Relaxed surfaces of GeO2 (C2/m)

Miller indices refer to the conventional cell with roughly a = 13.8 Å, b = 2.9 Å, c = 13.9 Å, beta = 121.3°. A slab's termination, or an adsorbate's site, needn't be the most stable one. Unless it was free, the lattice is the bulk crystal's, which may come from another functional.

A (20-1) slab (12 Ge and 24 O atoms), relaxed in r2SCAN:
36
Lattice="2.8643 0 0 1.4321 11.8502 0 0 0 26.9248" pbc="T T F"
O 1.432 5.267 6.888
Ge 2.864 5.823 7.83
O 1.432 6.968 8.539
O 2.864 9.229 8.948
O 1.432 11.687 9.089
O 1.432 2.309 9.216
O 2.864 4.678 9.271
Ge 1.432 8.319 9.8
Ge 2.864 10.81 10.018
Ge 2.864 1.433 10.11
Ge 1.432 3.925 10.266
O 2.864 7.549 10.777
O 1.432 9.932 10.897
O 1.432 0.574 11.044
O 2.864 3.058 11.147
O 1.432 5.35 11.463
Ge 2.864 6.354 12.205
O 1.432 7.221 13.071
O 2.864 5.315 13.854
Ge 1.432 6.182 14.72
O 2.864 7.186 15.462
O 1.432 9.478 15.778
O 1.432 0.112 15.881
O 2.864 2.604 16.028
O 1.432 4.987 16.148
Ge 2.864 8.611 16.659
Ge 1.432 11.103 16.815
Ge 1.432 1.726 16.907
Ge 2.864 4.217 17.124
O 1.432 7.858 17.654
O 2.864 10.227 17.709
O 2.864 0.849 17.836
O 1.432 3.307 17.977
O 2.864 5.568 18.386
Ge 1.432 6.714 19.095
O 2.864 7.269 20.036
